Relaxed structures: CdHf on amorphous HfO2

The learned potential PET-MAD made the oxide and the electrode by melting and quenching. DFT then relaxed the atoms toward forces of 0.1 eV/Å.

A periodic stack of oxide and electrode (Cd28Hf69O84), relaxed in r2SCAN:
181
Lattice="10.5 0 0 0 10.5 0 0 0 26.6504" pbc="T T T"
O 3.407 3.48 0.018
O 9.535 10.325 0.133
Hf 2.781 1.499 0.2
O 1.442 5.636 0.238
O 8.409 2.976 0.488
Hf 6.453 2.444 0.574
Hf 5.291 9.91 0.664
Hf 5.764 6.585 0.857
O 4.149 8.21 0.854
O 6.862 8.516 1.038
O 9.712 5.005 1.138
O 3.93 5.77 1.129
O 1.514 8.151 1.075
O 4.654 1.417 1.287
O 9.487 7.844 1.312
Hf 10.345 3.144 1.586
O 2.311 0.046 1.685
Hf 0.069 9.611 1.681
O 7.391 5.757 1.831
O 1.963 2.618 1.889
Hf 0.406 6.439 1.946
O 5.58 3.654 2.209
Hf 3.591 4.036 2.165
O 10.327 1.194 2.394
O 7.03 1.537 2.436
O 5.011 9.835 2.656
Hf 7.865 7.784 2.799
Hf 3.124 8.801 2.835
O 8.817 9.664 2.87
O 0.756 4.522 3.024
O 2.038 6.977 3.144
O 5.785 7.238 3.053
Hf 1.942 1.201 3.467
Hf 5.301 1.22 3.518
O 8.904 3.196 3.545
Hf 7.119 4.271 3.496
O 9.456 6.75 3.622
O 1.117 9.581 3.648
Hf 8.581 0.999 3.678
O 3.6 2.478 3.754
O 3.706 5.067 3.837
O 3.464 0.085 4.333
O 5.939 3.185 4.715
O 3.719 8.027 4.727
O 6.789 0.525 4.762
O 0.769 1.961 4.831
O 7.162 5.742 4.793
O 7.5 8.257 4.82
Hf 0.268 3.849 4.864
Hf 2.518 6.383 4.999
Hf 5.645 7.293 5.126
O 9.293 0.202 5.406
Hf 4.095 3.704 5.535
O 0.725 7.25 5.554
Hf 0.357 9.273 5.59
O 1.999 4.465 5.655
Hf 8.987 6.679 5.667
O 9.54 4.829 5.993
O 4.43 5.78 6.067
O 5.532 9.132 6.342
Hf 7.623 9.794 6.315
O 3.909 1.85 6.495
Hf 3.73 10.34 6.462
O 9.255 8.517 6.599
O 1.831 9.926 6.591
Cd 7.05 3.144 7.497
Hf 4.699 5.518 8.125
Cd 7.503 6.206 8.423
O 7.347 9.772 8.373
Hf 4.179 2.551 8.536
Hf 5.51 8.574 8.481
Cd 1.688 4.699 8.675
Cd 3.314 10.349 9.41
Hf 6.784 0.915 9.6
Cd 10.134 6.479 9.559
Cd 2.836 7.392 9.633
Cd 9.398 3.474 9.672
Cd 0.416 9.227 9.81
Cd 1.659 2.115 10.182
Hf 6.413 3.879 10.185
Hf 7.939 8.66 10.375
Cd 5.583 6.707 10.826
Hf 3.481 4.562 10.967
Cd 9.559 0.816 11.276
Cd 5.15 9.447 11.405
Cd 8.453 5.933 11.945
Cd 4.798 2.076 11.952
Cd 2.237 9.479 11.957
Cd 0.981 6.027 12.231
Cd 8.169 3.056 12.626
Hf 9.721 8.663 12.878
Hf 7.195 0.216 12.998
Cd 1.703 1.613 13.094
Hf 5.748 4.803 13.062
Hf 3.586 7.066 13.219
Hf 6.652 7.856 13.651
Hf 3.143 4.04 14.114
Hf 4.37 0.049 14.194
Cd 0.092 3.828 14.192
Hf 9.527 0.923 14.555
Hf 1.476 9.54 14.768
Hf 6.326 2.503 15.095
Hf 8.196 5.579 15.131
Hf 1.229 6.547 15.264
Hf 5.24 5.985 15.614
Hf 9.314 8.43 15.747
Hf 3.766 8.377 16.01
Hf 6.58 9.943 15.955
Cd 9.053 2.965 16.714
Cd 4.17 3.423 17.013
Cd 1.365 3.571 16.983
Cd 0.415 0.798 17.199
Hf 3.318 0.644 17.381
Hf 7.242 7.402 17.643
Cd 1.206 8.506 17.633
Hf 6.887 4.486 17.738
Hf 9.795 5.906 17.683
Cd 3.024 6 17.762
Cd 6.292 1.438 18.063
Cd 8.655 10.15 18.25
Cd 4.604 8.666 18.631
O 2.952 0.755 19.475
O 10.116 6.163 19.689
O 6.842 4.245 19.818
O 7.288 7.692 19.95
Hf 1.152 1.798 20.057
Hf 8.038 5.877 20.32
O 1.52 3.687 20.596
O 5.182 9.537 20.628
O 9.941 1.528 20.931
Hf 3.955 0.488 21.225
Hf 0.784 5.521 21.247
O 4.493 2.535 21.272
Hf 6.095 3.755 21.634
Hf 6.783 8.825 21.591
O 8.83 9.521 21.648
O 9.339 5.196 21.803
O 2.815 5.613 21.777
O 2.181 1.493 21.915
O 6.715 5.64 21.966
O 2.847 9.212 22.196
Hf 8.721 0.942 22.363
O 7.668 2.797 22.354
Hf 2.849 3.464 22.35
O 0.842 7.253 22.434
O 6.714 0.243 22.474
O 5.127 7.624 22.731
Hf 3.103 7.306 22.881
O 0.867 4.299 23.114
O 4.742 4.304 23.148
O 7.886 7.741 23.088
Hf 9.895 8.479 23.119
O 4.301 0.559 23.31
Hf 9.097 4.061 23.384
O 0.407 10.232 23.537
O 9.711 2.198 23.787
Hf 6.476 6.615 23.936
Hf 2.604 10.208 24
O 2.785 3 24.342
O 7.455 4.796 24.346
O 8.391 0.058 24.416
Hf 6.006 0.461 24.439
O 2.721 5.724 24.658
O 2.734 8.316 24.69
O 9.696 8.161 25.019
Hf 4.613 4.173 25.146
O 9.846 4.784 25.138
O 6.222 9.024 25.056
Hf 10.204 0.869 25.191
O 5.728 2.406 25.197
Hf 1.34 4.316 25.18
O 4.961 6.354 25.442
O 1.591 0.375 25.652
O 4.075 0.16 25.769
O 7.473 6.852 25.921
Hf 8.115 8.925 25.963
O 0.619 2.602 26.345
Hf 8.227 5.015 26.41
Hf 2.838 7.014 26.362
O 6.814 0.498 26.51
O 6.184 4.477 26.587

A periodic stack of oxide and electrode (Cd28Hf69O84), relaxed in r2SCAN:
181
Lattice="10.5 0 0 0 10.5 0 0 0 26.322" pbc="T T T"
O 5.539 3.914 0.142
O 7.368 9.177 0.07
O 4.658 9.48 0.094
Hf 1.278 0.315 0.434
O 9.627 0.703 0.448
O 8.017 5.527 0.508
Hf 4.517 5.734 0.595
Hf 8.045 3.582 0.702
Hf 0.898 7.269 0.796
O 3.074 7.266 0.763
Hf 7.695 7.492 1.083
O 5.579 1.37 1.216
Hf 3.935 2.815 1.245
O 9.95 3.283 1.522
O 5.678 7.24 1.479
O 1.962 3.337 1.817
O 2.653 9.884 1.881
Hf 4.296 8.785 1.993
O 4.33 4.702 2.303
O 0.882 0.837 2.365
Hf 9.42 1.237 2.405
O 0.63 5.875 2.36
O 0.433 8.434 2.373
O 7.626 2.704 2.496
O 8.428 7.951 2.805
O 7.814 0.167 3.059
Hf 6.107 1.395 3.215
O 4.196 2.303 3.185
O 5.111 10.087 3.256
Hf 0.854 3.985 3.424
O 7.268 5.469 3.511
Hf 1.52 9.696 3.569
Hf 10.054 7.039 3.795
O 3.41 8.201 3.783
O 9.748 2.617 3.937
Hf 4.285 4.13 4.268
O 10.067 10.473 4.26
O 2.418 4.989 4.434
O 9.884 5.09 4.413
Hf 8.145 3.9 4.497
O 6.162 3.077 4.638
O 1.098 7.835 4.82
Hf 8.064 9.548 4.83
O 2.691 0.085 5.021
O 4.819 5.942 5.053
Hf 6.846 6.553 5.059
O 6.299 8.522 5.107
O 6.454 0.549 5.238
O 1.34 2.575 5.19
Hf 2.906 6.925 5.26
O 8.688 7.637 5.253
Hf 4.631 9.719 5.309
Hf 10.001 1.507 5.687
O 4.075 3.028 6.037
O 8.267 2.475 6.069
O 7.564 5.071 6.093
Hf 2.618 1.605 6.431
O 3.84 8.241 6.414
Hf 5.939 2.119 6.532
O 8.978 10.297 6.536
O 4.501 0.665 6.779
O 0.762 0.948 7.165
Cd 5.102 4.925 8.118
Cd 8.102 4.44 8.195
Hf 10.082 10.131 8.257
Cd 1.824 8.045 8.454
Cd 4.784 7.855 8.587
Cd 0.982 5.11 8.742
Cd 9.224 7.205 8.89
Cd 7.161 9.293 9.075
Cd 3.379 2.966 9.408
Cd 2.372 0.165 9.582
Cd 8.18 1.605 9.659
Cd 0.557 2.296 10.027
Cd 5.387 0.732 10.178
Hf 6.234 3.643 10.433
Hf 3.579 5.854 10.47
Hf 6.832 6.609 10.685
Hf 9.237 4.738 10.824
Cd 0.759 7.27 10.907
Hf 3.759 8.771 11.239
Cd 9.007 9.749 11.19
Cd 1.554 4.165 11.996
Hf 3.15 1.451 12.145
Cd 6.547 9.163 12.357
Hf 1.083 9.886 12.495
Hf 9.55 2.054 12.555
Hf 4.533 3.967 12.747
Hf 9.13 7.323 13.036
Hf 6.432 1.585 13.103
Hf 7.428 4.667 13.082
Hf 4.977 6.743 13.115
Hf 2.089 7.114 13.403
Hf 3.943 9.68 13.976
Cd 10.285 4.588 14.117
Hf 8.89 10.207 14.44
Hf 1.131 1.586 14.672
Hf 2.626 4.609 14.973
Hf 6.8 7.953 15.014
Hf 4.16 2.09 15.051
Hf 8.394 2.477 15.431
Cd 1.143 9.062 15.361
Hf 5.63 4.694 15.493
Cd 8.675 5.927 15.938
Hf 6.187 0.129 16.018
Hf 3.945 7.217 15.969
Hf 1.06 6.484 16.97
Cd 3.225 10.361 16.976
Cd 0.584 3.557 17.067
Cd 0.031 0.507 17.23
Cd 8.462 8.827 17.389
Cd 5.63 2.568 17.639
Hf 3.484 4.756 17.769
Cd 6.361 6.333 17.865
Cd 8.281 4.137 18.143
Cd 8.008 1.103 18.326
Cd 5.355 8.886 18.294
O 1.038 7.242 18.861
O 1.596 0.275 19.416
O 4.218 2.165 19.749
O 3.535 5.343 19.77
Hf 0.684 9.005 19.947
Hf 1.41 5.591 20.148
O 9.003 8.115 20.12
O 1.423 3.344 20.397
Hf 2.469 1.634 20.563
Hf 5.343 5.621 20.597
O 7.818 1.271 20.685
O 6.371 3.829 20.711
O 9.988 5.073 20.727
Hf 5.8 1.711 20.974
Hf 8.101 9.783 20.973
O 5.953 10.111 21.044
O 0.738 7.365 21.375
O 5.102 7.561 21.434
O 2.365 9.225 21.392
O 10.19 9.805 21.573
Hf 9.252 6.837 21.705
O 7.3 5.968 21.813
Hf 4.311 9.378 21.992
O 4.012 1.016 22.053
O 2.02 5.161 22.081
Hf 0.563 3.652 22.33
Hf 7.812 3.924 22.257
O 1.625 1.862 22.486
O 4.77 5.4 22.649
O 7.803 8.501 22.575
O 6.502 2.426 22.773
O 9.335 2.535 22.879
Hf 1.006 8.849 23.034
O 9.499 5.079 23.072
Hf 6.02 6.927 23.296
O 9.945 7.507 23.633
Hf 3.009 5.28 23.806
O 5.054 8.736 23.762
O 3.892 3.341 23.926
O 2.291 7.289 23.885
O 2.71 9.953 23.908
Hf 2.903 1.55 24.056
O 7.167 4.56 24.087
O 1.411 3.971 24.171
O 10.208 10.088 24.211
O 7.7 0.174 24.35
Hf 5.779 3.114 24.509
Hf 8.574 8.871 24.571
O 4.959 1.19 24.67
Hf 9.294 1.494 24.653
O 7.497 7.06 24.733
Hf 9.14 5.756 24.943
O 4.61 6.507 24.964
Hf 3.467 8.396 25.145
O 0.847 1.741 25.22
O 9.429 3.626 25.445
O 7.383 2.153 25.7
Hf 6.21 0.294 25.906
O 0.457 5.651 25.947
O 1.527 8.958 26.003
Hf 0.993 3.71 26.245
O 2.975 4.587 26.152
O 2.916 1.554 26.304
O 9.494 7.669 26.264

A periodic stack of oxide and electrode (Cd28Hf69O84), relaxed in r2SCAN:
181
Lattice="10.5 0 0 0 10.5 0 0 0 26.6253" pbc="T T T"
Hf 7.644 5.044 0.035
Hf 4.954 2.199 0.143
Hf 8.226 9.229 0.105
Hf 2.528 9.605 0.118
Hf 4.998 7.086 0.347
O 1.268 0.518 0.678
O 0.768 5.381 0.891
O 9.198 7.547 0.926
O 6.435 8.797 0.853
O 3.833 0.737 1.095
O 4.254 3.743 1.206
O 6.404 1.218 1.306
O 1.263 8.189 1.256
O 6.447 5.927 1.411
O 3.927 8.768 1.432
O 9.819 2.301 1.558
O 3.433 6.334 1.619
O 8.665 4.665 1.675
O 1.927 3.139 1.797
O 9.072 9.974 1.781
Hf 0.069 4.092 2.308
Hf 5.398 10.107 2.254
Hf 8.212 1.373 2.423
Hf 10.001 8.243 2.697
Hf 2.631 1.433 2.865
Hf 3.503 4.664 2.857
Hf 2.834 7.918 2.978
O 7.011 2.941 3.335
Hf 7.407 5.059 3.311
O 1.921 10.008 3.256
O 4.502 0.943 3.548
O 8.709 6.867 3.537
O 7.068 0.021 3.578
O 1.492 4.839 3.57
O 5.339 5.028 3.675
O 1.058 7.468 3.812
O 4.603 8.806 3.825
O 9.351 1.308 4.048
O 3.503 3.034 4.081
O 9.378 4.085 4.083
O 3.368 6.422 4.337
O 9.685 9.21 4.512
O 1.612 1.6 4.776
Hf 5.826 2.089 4.811
Hf 0.959 10.215 5.138
Hf 1.469 5.84 5.3
O 7.115 5.755 5.267
Hf 8.152 0.007 5.419
Hf 9.717 2.708 5.566
Hf 4.986 5.622 5.626
Hf 8.623 7.136 5.618
O 7.687 2.044 5.828
Hf 4.55 9.213 5.772
O 5.832 0.265 5.872
Hf 2.803 3.05 6.041
O 5.074 3.471 6.008
O 0.889 3.861 6.036
O 2.579 9.426 5.953
O 10.468 6.756 6.139
O 10.023 0.655 6.333
O 3.08 5.059 6.378
O 5.045 7.453 6.393
O 7.851 8.773 6.37
O 3.342 1.848 7.496
Cd 8.439 5.338 8.076
Cd 7.696 2.604 8.254
Cd 8.378 8.1 8.843
Hf 4.682 2.042 8.929
Cd 0.057 3.711 9.015
Cd 10.008 0.719 9.226
Cd 6.187 4.642 9.73
Cd 7.173 0.24 9.93
Cd 1.799 9.344 9.973
Cd 3.392 4.513 10.242
Cd 1.108 6.638 10.167
Hf 2.035 1.792 10.416
Cd 4.414 10.195 10.801
Hf 8.754 5.79 11.118
Hf 8.685 2.724 11.277
Hf 6.675 8.133 11.321
Cd 3.787 7.211 11.422
Hf 9.598 9.146 11.414
Cd 5.772 2.341 11.73
Hf 0.817 4.194 11.796
Hf 6.091 5.34 12.666
Hf 0.307 1.262 12.811
Cd 2.328 9.422 12.944
Cd 3.088 2.896 12.958
Cd 0.519 6.884 13.132
Hf 7.737 0.068 13.211
Hf 8.124 7.352 13.641
Cd 4.642 0.616 13.681
Hf 9.06 4.423 13.831
Cd 3.131 5.951 14
Hf 5.257 8.251 13.998
Cd 6.778 2.761 14.476
Hf 10.316 9.539 14.517
Hf 9.415 1.662 15.434
Cd 4.245 3.521 15.382
Cd 1.136 3.669 15.49
Hf 2.099 0.876 15.561
Hf 6.282 5.884 15.63
Hf 2.563 8.407 16
Hf 0.041 6.504 16.149
Cd 7.671 8.889 16.084
Cd 4.988 0.003 16.379
Hf 8.46 4.189 16.819
Cd 3.235 5.711 16.982
Cd 6.164 2.331 17.482
Hf 10.425 9.187 17.465
Cd 5.169 7.967 17.79
Cd 8.169 0.497 18.032
Hf 3.289 2.97 18.081
Hf 0.591 1.614 18.169
Hf 8.456 6.736 18.283
Hf 5.866 5.088 18.37
Cd 0.536 4.586 18.474
Hf 2.893 10.348 18.459
Hf 1.803 7.375 18.822
O 10.33 8.157 19.582
O 2.417 8.967 20.179
O 0.229 1.645 20.288
O 3.723 3.411 20.325
O 3.967 0.76 20.397
O 8.421 6.123 20.447
O 5.889 5.046 20.45
Hf 0.476 9.964 20.492
O 6.299 9.121 20.736
Hf 2.211 1.97 20.802
Hf 6.585 7.127 20.832
O 9.412 3.78 20.891
O 1.657 6.144 20.887
Hf 3.557 5.448 20.95
O 4.544 7.233 21.073
Hf 4.255 9.309 21.066
O 9.084 0.031 21.18
O 7.169 2.391 21.155
Hf 10.252 6.831 21.277
Hf 7.666 4.372 21.502
Hf 5.182 2.141 21.594
Hf 9.434 2.055 21.847
O 1.535 0.465 22.145
O 8.259 7.99 22.119
O 0.476 8.48 22.236
Hf 7.514 9.889 22.23
O 5.548 0.293 22.452
O 3.399 2.235 22.613
O 6.727 5.863 22.849
O 3.867 5.146 22.861
O 0.592 2.932 22.983
O 9.655 5.942 23.027
O 3.495 9.116 22.951
O 8.236 0.966 23.323
O 5.891 3.178 23.321
O 8.468 3.543 23.284
Hf 1.542 9.484 23.577
Hf 8.057 7.119 24
O 6.776 8.919 24.026
Hf 2.147 1.978 24.136
Hf 5.275 4.936 24.171
Hf 10.196 4.331 24.307
Hf 4.93 9.873 24.325
O 0.575 0.606 24.591
Hf 7.464 2.199 24.642
O 3.037 0.221 24.913
O 1.247 5.574 25.077
O 5.756 1.042 25.204
O 9.246 8.331 25.161
O 1.501 8.447 25.339
O 3.524 2.986 25.386
O 6.536 6.41 25.403
O 9.096 5.796 25.458
O 1.035 3.083 25.592
O 8.997 3.189 25.663
O 4.347 8.537 25.658
O 4.067 5.624 25.771
O 6.358 3.646 25.898
O 8.49 0.661 26.053
Hf 10.327 1.508 26.332
Hf 0.274 7.057 26.26
Hf 2.448 4.476 26.448
